Relaxed structures from a DFT study of interstitial Co at the Lomer edge dislocation in Ge (Fd-3m)

They can include metastable forms and reference structures, such as a clean host or a free molecule. Learned potentials proposed many of the starting structures, and made any amorphous part.

The defect in the perfect supercell (CoGe576, net moment 1 μB), relaxed in r2SCAN:
577
Lattice="20.8635 -19.6703 0 20.8635 19.6703 0 0 0 16.0607" pbc="T T T"
Ge 20.864 -17.209 0.001
Ge 23.182 -16.391 0.001
Ge 16.226 -13.933 0.001
Ge 23.18 -13.933 0
Ge 18.544 -13.114 0.001
Ge 25.497 -13.114 0
Ge 11.591 -10.655 0
Ge 18.544 -10.655 0
Ge 25.498 -10.656 -0.001
Ge 13.909 -9.835 0
Ge 20.861 -9.836 0
Ge 27.815 -9.835 -0.001
Ge 13.909 -7.377 0
Ge 20.86 -7.378 0.001
Ge 27.803 -7.377 0.002
Ge 9.273 -6.556 0.001
Ge 16.226 -6.557 0
Ge 23.177 -6.557 0.001
Ge 30.115 -6.555 0.001
Ge 9.273 -4.098 0.001
Ge 16.227 -4.099 0
Ge 23.18 -4.099 0
Ge 30.136 -4.096 -0.001
Ge 37.105 -4.088 0.007
Ge 4.637 -3.279 0.001
Ge 11.591 -3.279 0.001
Ge 18.545 -3.28 0
Ge 25.498 -3.278 0
Ge 32.455 -3.273 0.001
Ge 4.635 -0.821 0.001
Ge 11.591 -0.821 0.001
Ge 18.546 -0.822 0
Ge 25.499 -0.82 0
Ge 32.45 -0.815 0.001
Ge 39.413 -0.814 0.001
Ge 0.003 0.004 0.001
Ge 6.953 -0.003 0.001
Ge 13.909 -0.001 0
Ge 20.863 -0.001 0
Ge 27.817 0.001 0
Ge 34.771 0.001 0.001
Ge 6.951 2.455 0.001
Ge 13.91 2.458 0.001
Ge 20.864 2.458 0
Ge 27.817 2.459 0
Ge 34.772 2.459 0
Ge 9.268 3.272 0.001
Ge 16.23 3.274 0.001
Ge 23.181 3.278 0
Ge 30.135 3.281 0
Ge 37.09 3.279 0.001
Ge 9.261 5.729 0.003
Ge 16.226 5.732 0.001
Ge 23.182 5.737 0
Ge 30.135 5.739 0
Ge 11.576 6.547 0.007
Ge 18.544 6.555 -0.001
Ge 25.5 6.557 0
Ge 32.454 6.557 0
Ge 11.577 9.002 0.015
Ge 18.565 9.013 0
Ge 25.503 9.015 0.001
Ge 20.878 9.835 0.002
Ge 27.82 9.836 0.001
Ge 20.865 12.294 -0.001
Ge 27.819 12.294 0.001
Ge 16.239 13.127 0.017
Ge 23.183 13.114 -0.001
Ge 23.183 15.572 0.001
Ge 18.556 16.4 0.003
Ge 13.898 9.8 0.059
Ge 13.917 12.331 0.06
Ge 19.703 -16.392 2.008
Ge 19.703 -13.933 2.008
Ge 26.653 -13.936 2.009
Ge 15.067 -13.113 2.008
Ge 22.02 -13.114 2.008
Ge 15.067 -10.655 2.008
Ge 22.021 -10.656 2.008
Ge 28.963 -10.659 2.012
Ge 10.433 -9.835 2.008
Ge 17.384 -9.835 2.008
Ge 24.339 -9.835 2.008
Ge 31.279 -9.843 2.014
Ge 10.433 -7.376 2.008
Ge 17.384 -7.377 2.008
Ge 24.334 -7.377 2.01
Ge 31.268 -7.386 2.006
Ge 12.75 -6.557 2.008
Ge 19.702 -6.558 2.008
Ge 26.65 -6.556 2.011
Ge 33.576 -6.555 2.026
Ge 5.797 -4.098 2.008
Ge 12.75 -4.099 2.008
Ge 19.704 -4.1 2.008
Ge 26.658 -4.098 2.008
Ge 33.609 -4.095 2.009
Ge 8.114 -3.278 2.008
Ge 15.068 -3.279 2.008
Ge 22.021 -3.279 2.008
Ge 28.976 -3.277 2.007
Ge 35.929 -3.278 2.009
Ge 1.161 -0.818 2.009
Ge 8.114 -0.82 2.008
Ge 15.069 -0.821 2.008
Ge 22.022 -0.82 2.008
Ge 28.976 -0.819 2.008
Ge 35.93 -0.819 2.009
Ge 3.478 0 2.009
Ge 10.432 0 2.008
Ge 17.387 -0.004 2.008
Ge 24.34 0 2.008
Ge 31.293 0.004 2.009
Ge 38.249 0.001 2.008
Ge 3.476 2.458 2.008
Ge 10.432 2.458 2.008
Ge 17.388 2.454 2.009
Ge 24.341 2.458 2.008
Ge 31.293 2.462 2.009
Ge 38.248 2.459 2.008
Ge 5.793 3.277 2.009
Ge 12.751 3.278 2.008
Ge 19.704 3.277 2.008
Ge 26.658 3.279 2.008
Ge 33.612 3.279 2.008
Ge 12.751 5.737 2.009
Ge 19.704 5.736 2.007
Ge 26.659 5.737 2.008
Ge 33.612 5.737 2.008
Ge 8.106 6.553 2.01
Ge 15.072 6.553 2.009
Ge 22.023 6.556 2.008
Ge 28.977 6.559 2.008
Ge 15.104 9.013 2.025
Ge 22.031 9.015 2.011
Ge 28.979 9.017 2.008
Ge 17.412 9.845 2.005
Ge 24.347 9.836 2.01
Ge 17.402 12.302 2.015
Ge 24.342 12.294 2.008
Ge 19.717 13.118 2.012
Ge 26.66 13.114 2.008
Ge 19.711 15.576 2.01
Ge 22.027 16.394 2.01
Ge 20.862 -17.212 4.016
Ge 23.18 -16.392 4.016
Ge 16.226 -13.933 4.016
Ge 23.178 -13.934 4.016
Ge 18.543 -13.114 4.016
Ge 25.495 -13.114 4.017
Ge 11.592 -10.655 4.015
Ge 18.543 -10.655 4.015
Ge 25.493 -10.656 4.018
Ge 13.909 -9.835 4.016
Ge 20.86 -9.836 4.015
Ge 27.81 -9.836 4.019
Ge 13.908 -7.377 4.016
Ge 20.859 -7.378 4.016
Ge 27.81 -7.377 4.017
Ge 9.274 -6.556 4.015
Ge 16.225 -6.557 4.015
Ge 23.175 -6.557 4.016
Ge 30.128 -6.556 4.02
Ge 9.274 -4.098 4.016
Ge 16.227 -4.099 4.015
Ge 23.18 -4.098 4.015
Ge 30.135 -4.097 4.015
Ge 37.091 -4.098 4.016
Ge 4.639 -3.277 4.016
Ge 11.592 -3.279 4.016
Ge 18.546 -3.281 4.016
Ge 25.498 -3.277 4.015
Ge 32.453 -3.272 4.017
Ge 4.637 -0.819 4.016
Ge 11.592 -0.821 4.016
Ge 18.546 -0.823 4.016
Ge 25.499 -0.819 4.015
Ge 32.451 -0.815 4.017
Ge 39.408 -0.819 4.016
Ge -0.001 0 4.016
Ge 6.955 0 4.016
Ge 13.909 -0.001 4.016
Ge 20.863 -0.001 4.015
Ge 27.817 0.001 4.015
Ge 34.771 0.002 4.016
Ge 6.954 2.458 4.016
Ge 13.91 2.457 4.016
Ge 20.864 2.458 4.015
Ge 27.817 2.459 4.015
Ge 34.771 2.46 4.016
Ge 9.273 3.278 4.016
Ge 16.229 3.273 4.017
Ge 23.182 3.278 4.015
Ge 30.134 3.282 4.016
Ge 37.089 3.279 4.016
Ge 9.271 5.736 4.015
Ge 16.228 5.731 4.017
Ge 23.183 5.736 4.015
Ge 30.135 5.739 4.016
Ge 11.59 6.556 4.016
Ge 18.545 6.555 4.016
Ge 25.5 6.557 4.015
Ge 32.453 6.558 4.016
Ge 11.592 9.015 4.014
Ge 18.553 9.014 4.019
Ge 25.505 9.015 4.016
Ge 13.912 9.836 4.014
Ge 20.87 9.835 4.017
Ge 27.822 9.837 4.016
Ge 13.905 12.293 4.015
Ge 20.871 12.294 4.019
Ge 27.82 12.295 4.015
Ge 16.225 13.114 4.015
Ge 23.187 13.114 4.018
Ge 23.185 15.573 4.017
Ge 18.546 16.392 4.016
Ge 19.702 -16.392 6.023
Ge 19.701 -13.934 6.023
Ge 26.657 -13.933 6.023
Ge 15.067 -13.113 6.023
Ge 22.019 -13.114 6.023
Ge 15.068 -10.655 6.023
Ge 22.017 -10.656 6.023
Ge 28.976 -10.655 6.023
Ge 10.433 -9.835 6.023
Ge 17.385 -9.835 6.023
Ge 24.333 -9.835 6.023
Ge 10.432 -7.376 6.023
Ge 17.384 -7.377 6.023
Ge 24.334 -7.377 6.023
Ge 31.296 -7.376 6.023
Ge 12.75 -6.557 6.023
Ge 19.701 -6.558 6.023
Ge 26.651 -6.556 6.023
Ge 33.614 -6.553 6.023
Ge 5.799 -4.097 6.023
Ge 12.75 -4.099 6.023
Ge 19.704 -4.1 6.023
Ge 26.657 -4.097 6.023
Ge 33.611 -4.095 6.023
Ge 8.116 -3.278 6.023
Ge 15.068 -3.279 6.023
Ge 22.021 -3.279 6.023
Ge 28.975 -3.277 6.023
Ge 35.93 -3.277 6.023
Ge 1.159 -0.82 6.023
Ge 8.115 -0.82 6.023
Ge 15.069 -0.821 6.023
Ge 22.022 -0.82 6.023
Ge 28.976 -0.819 6.023
Ge 35.93 -0.819 6.023
Ge 3.477 0 6.023
Ge 10.432 0 6.023
Ge 17.387 -0.004 6.023
Ge 24.34 0 6.023
Ge 31.292 0.006 6.023
Ge 38.248 0 6.023
Ge 3.477 2.458 6.023
Ge 10.432 2.458 6.023
Ge 17.389 2.453 6.023
Ge 24.341 2.459 6.023
Ge 31.293 2.463 6.023
Ge 38.248 2.459 6.023
Ge 5.795 3.278 6.023
Ge 12.75 3.277 6.023
Ge 19.705 3.277 6.023
Ge 26.658 3.279 6.023
Ge 33.612 3.28 6.023
Ge 12.75 5.736 6.023
Ge 19.706 5.736 6.023
Ge 26.659 5.737 6.023
Ge 33.612 5.738 6.023
Ge 8.112 6.557 6.023
Ge 15.069 6.553 6.023
Ge 22.024 6.556 6.023
Ge 28.976 6.559 6.023
Ge 15.067 9.011 6.022
Ge 22.03 9.015 6.023
Ge 28.98 9.017 6.023
Ge 10.433 9.835 6.022
Ge 17.385 9.835 6.022
Ge 24.347 9.836 6.023
Ge 17.384 12.294 6.023
Ge 24.348 12.294 6.023
Ge 19.704 13.113 6.023
Ge 26.664 13.115 6.023
Ge 19.705 15.572 6.023
Ge 22.023 16.392 6.023
Ge 20.862 -17.212 8.03
Ge 23.18 -16.392 8.03
Ge 16.225 -13.933 8.031
Ge 23.178 -13.934 8.03
Ge 18.543 -13.114 8.031
Ge 25.495 -13.114 8.03
Ge 11.592 -10.655 8.031
Ge 18.543 -10.655 8.031
Ge 25.493 -10.656 8.028
Ge 13.909 -9.835 8.031
Ge 20.86 -9.836 8.031
Ge 27.81 -9.836 8.027
Ge 13.908 -7.377 8.031
Ge 20.859 -7.378 8.03
Ge 27.81 -7.377 8.028
Ge 9.274 -6.556 8.031
Ge 16.226 -6.557 8.031
Ge 23.175 -6.557 8.03
Ge 30.128 -6.556 8.026
Ge 9.274 -4.098 8.031
Ge 16.227 -4.099 8.031
Ge 23.18 -4.098 8.03
Ge 30.135 -4.097 8.03
Ge 37.09 -4.098 8.03
Ge 4.639 -3.277 8.03
Ge 11.592 -3.279 8.031
Ge 18.546 -3.281 8.031
Ge 25.498 -3.277 8.031
Ge 32.453 -3.272 8.029
Ge 4.637 -0.819 8.03
Ge 11.591 -0.821 8.031
Ge 18.546 -0.823 8.03
Ge 25.499 -0.819 8.03
Ge 32.451 -0.815 8.029
Ge 39.408 -0.82 8.03
Ge -0.001 0 8.031
Ge 6.955 0 8.03
Ge 13.909 -0.001 8.03
Ge 20.863 -0.001 8.03
Ge 27.816 0.001 8.03
Ge 34.77 0.002 8.03
Ge 6.954 2.458 8.03
Ge 13.91 2.457 8.03
Ge 20.864 2.458 8.03
Ge 27.817 2.459 8.031
Ge 34.771 2.46 8.031
Ge 9.272 3.278 8.03
Ge 16.229 3.273 8.029
Ge 23.182 3.278 8.031
Ge 30.134 3.282 8.03
Ge 37.089 3.279 8.031
Ge 9.271 5.736 8.03
Ge 16.228 5.731 8.029
Ge 23.182 5.736 8.031
Ge 30.135 5.74 8.031
Ge 11.59 6.556 8.03
Ge 18.545 6.555 8.03
Ge 25.5 6.557 8.031
Ge 32.453 6.558 8.031
Ge 11.592 9.014 8.03
Ge 18.553 9.014 8.026
Ge 25.505 9.015 8.03
Ge 13.912 9.836 8.03
Ge 20.87 9.836 8.028
Ge 27.821 9.836 8.03
Ge 13.905 12.293 8.031
Ge 20.871 12.294 8.027
Ge 27.82 12.294 8.032
Ge 16.225 13.114 8.031
Ge 23.187 13.114 8.028
Ge 23.185 15.573 8.03
Ge 18.546 16.392 8.031
Ge 19.703 -16.392 10.038
Ge 19.702 -13.934 10.038
Ge 26.653 -13.936 10.037
Ge 15.067 -13.113 10.039
Ge 22.02 -13.114 10.038
Ge 15.067 -10.655 10.039
Ge 22.021 -10.656 10.038
Ge 28.963 -10.659 10.034
Ge 10.433 -9.835 10.038
Ge 17.384 -9.835 10.039
Ge 24.338 -9.836 10.038
Ge 31.279 -9.843 10.031
Ge 10.433 -7.376 10.039
Ge 17.384 -7.377 10.038
Ge 24.334 -7.377 10.036
Ge 31.268 -7.386 10.04
Ge 12.75 -6.557 10.039
Ge 19.702 -6.558 10.038
Ge 26.65 -6.556 10.035
Ge 33.575 -6.554 10.019
Ge 5.797 -4.098 10.038
Ge 12.75 -4.099 10.038
Ge 19.704 -4.1 10.038
Ge 26.658 -4.098 10.038
Ge 33.608 -4.095 10.037
Ge 8.114 -3.278 10.038
Ge 15.068 -3.279 10.038
Ge 22.021 -3.279 10.038
Ge 28.976 -3.277 10.038
Ge 35.93 -3.278 10.037
Ge 1.161 -0.818 10.038
Ge 8.114 -0.82 10.038
Ge 15.069 -0.821 10.038
Ge 22.022 -0.82 10.038
Ge 28.976 -0.819 10.038
Ge 35.93 -0.819 10.038
Ge 3.478 0 10.038
Ge 10.432 0 10.038
Ge 17.387 -0.003 10.038
Ge 24.34 0 10.038
Ge 31.293 0.005 10.037
Ge 38.249 0 10.038
Ge 3.476 2.458 10.038
Ge 10.432 2.458 10.038
Ge 17.387 2.454 10.037
Ge 24.341 2.458 10.038
Ge 31.293 2.462 10.038
Ge 38.248 2.459 10.038
Ge 5.793 3.277 10.038
Ge 12.751 3.278 10.037
Ge 19.704 3.277 10.038
Ge 26.658 3.279 10.038
Ge 33.612 3.279 10.039
Ge 12.751 5.736 10.037
Ge 19.704 5.736 10.038
Ge 26.659 5.737 10.038
Ge 33.612 5.737 10.039
Ge 8.106 6.553 10.036
Ge 15.072 6.553 10.037
Ge 22.023 6.556 10.038
Ge 28.977 6.559 10.038
Ge 15.105 9.013 10.018
Ge 22.03 9.015 10.035
Ge 28.979 9.017 10.038
Ge 17.413 9.845 10.04
Ge 24.346 9.835 10.037
Ge 17.402 12.302 10.031
Ge 24.342 12.294 10.039
Ge 19.717 13.118 10.034
Ge 26.66 13.114 10.039
Ge 19.711 15.575 10.036
Ge 22.027 16.394 10.037
Ge 20.864 -17.209 12.046
Ge 23.182 -16.391 12.046
Ge 16.226 -13.933 12.046
Ge 23.18 -13.933 12.046
Ge 18.544 -13.114 12.046
Ge 25.497 -13.114 12.046
Ge 11.591 -10.655 12.046
Ge 18.544 -10.655 12.046
Ge 25.497 -10.656 12.047
Ge 13.909 -9.835 12.046
Ge 20.861 -9.836 12.046
Ge 27.815 -9.836 12.046
Ge 13.908 -7.377 12.046
Ge 20.86 -7.378 12.045
Ge 27.803 -7.377 12.043
Ge 9.273 -6.556 12.046
Ge 16.226 -6.557 12.046
Ge 23.177 -6.557 12.045
Ge 30.116 -6.554 12.046
Ge 9.273 -4.098 12.046
Ge 16.227 -4.099 12.046
Ge 23.18 -4.099 12.046
Ge 30.136 -4.096 12.046
Ge 37.105 -4.089 12.039
Ge 4.637 -3.279 12.046
Ge 11.591 -3.279 12.046
Ge 18.545 -3.28 12.046
Ge 25.498 -3.278 12.045
Ge 32.455 -3.274 12.045
Ge 4.635 -0.821 12.046
Ge 11.591 -0.821 12.046
Ge 18.546 -0.822 12.046
Ge 25.499 -0.82 12.046
Ge 32.45 -0.815 12.045
Ge 39.413 -0.814 12.045
Ge 0.003 0.004 12.046
Ge 6.953 -0.003 12.046
Ge 13.909 -0.001 12.046
Ge 20.863 -0.001 12.046
Ge 27.817 0.001 12.045
Ge 34.77 0.001 12.046
Ge 6.951 2.454 12.045
Ge 13.91 2.458 12.045
Ge 20.864 2.458 12.045
Ge 27.817 2.459 12.046
Ge 34.772 2.459 12.046
Ge 9.268 3.272 12.045
Ge 16.23 3.274 12.045
Ge 23.182 3.278 12.046
Ge 30.135 3.281 12.046
Ge 37.09 3.279 12.046
Ge 9.261 5.728 12.043
Ge 16.225 5.732 12.046
Ge 23.182 5.737 12.046
Ge 30.135 5.739 12.046
Ge 11.575 6.546 12.039
Ge 18.544 6.555 12.047
Ge 25.5 6.557 12.046
Ge 32.453 6.557 12.046
Ge 11.578 9.001 12.029
Ge 18.565 9.013 12.045
Ge 25.504 9.016 12.045
Ge 13.9 9.797 11.985
Ge 20.878 9.835 12.044
Ge 27.82 9.836 12.046
Ge 13.916 12.33 11.984
Ge 20.865 12.294 12.046
Ge 27.819 12.294 12.046
Ge 16.238 13.127 12.03
Ge 23.183 13.114 12.047
Ge 23.183 15.572 12.046
Ge 18.556 16.4 12.043
Co 13.907 11.066 14.05
Ge 19.705 -16.39 14.054
Ge 19.703 -13.933 14.054
Ge 26.656 -13.933 14.053
Ge 15.067 -13.113 14.054
Ge 22.021 -13.114 14.053
Ge 15.068 -10.655 14.053
Ge 22.02 -10.656 14.053
Ge 28.982 -10.653 14.053
Ge 10.432 -9.835 14.054
Ge 17.385 -9.835 14.053
Ge 24.337 -9.835 14.053
Ge 10.432 -7.376 14.054
Ge 17.385 -7.377 14.053
Ge 24.333 -7.377 14.053
Ge 31.274 -7.366 14.054
Ge 12.749 -6.557 14.054
Ge 19.702 -6.558 14.053
Ge 26.649 -6.557 14.053
Ge 33.571 -6.501 14.055
Ge 5.796 -4.098 14.054
Ge 12.75 -4.099 14.054
Ge 19.704 -4.1 14.053
Ge 26.657 -4.098 14.053
Ge 33.637 -4.066 14.053
Ge 8.114 -3.279 14.054
Ge 15.068 -3.279 14.054
Ge 22.022 -3.279 14.053
Ge 28.975 -3.277 14.053
Ge 35.958 -3.272 14.053
Ge 1.159 -0.82 14.054
Ge 8.112 -0.822 14.054
Ge 15.068 -0.821 14.054
Ge 22.022 -0.82 14.053
Ge 28.976 -0.818 14.053
Ge 35.935 -0.814 14.054
Ge 3.477 0 14.054
Ge 10.43 -0.003 14.053
Ge 17.387 -0.003 14.053
Ge 24.34 0 14.053
Ge 31.293 0.004 14.053
Ge 38.253 0.004 14.054
Ge 3.477 2.459 14.054
Ge 10.428 2.454 14.053
Ge 17.388 2.454 14.053
Ge 24.341 2.458 14.053
Ge 31.294 2.462 14.053
Ge 38.25 2.462 14.054
Ge 5.794 3.278 14.053
Ge 12.746 3.272 14.053
Ge 19.705 3.277 14.053
Ge 26.658 3.279 14.053
Ge 33.612 3.279 14.053
Ge 12.723 5.73 14.053
Ge 19.706 5.735 14.053
Ge 26.659 5.737 14.053
Ge 33.613 5.737 14.054
Ge 15.044 6.525 14.054
Ge 8.111 6.557 14.053
Ge 22.024 6.557 14.053
Ge 28.977 6.558 14.054
Ge 15.11 8.961 14.052
Ge 22.032 9.015 14.053
Ge 28.978 9.016 14.054
Ge 10.443 9.839 14.052
Ge 17.407 9.825 14.053
Ge 24.347 9.836 14.054
Ge 17.373 12.29 14.053
Ge 24.343 12.294 14.054
Ge 19.698 13.111 14.053
Ge 26.66 13.114 14.054
Ge 19.706 15.572 14.054
Ge 22.024 16.391 14.054
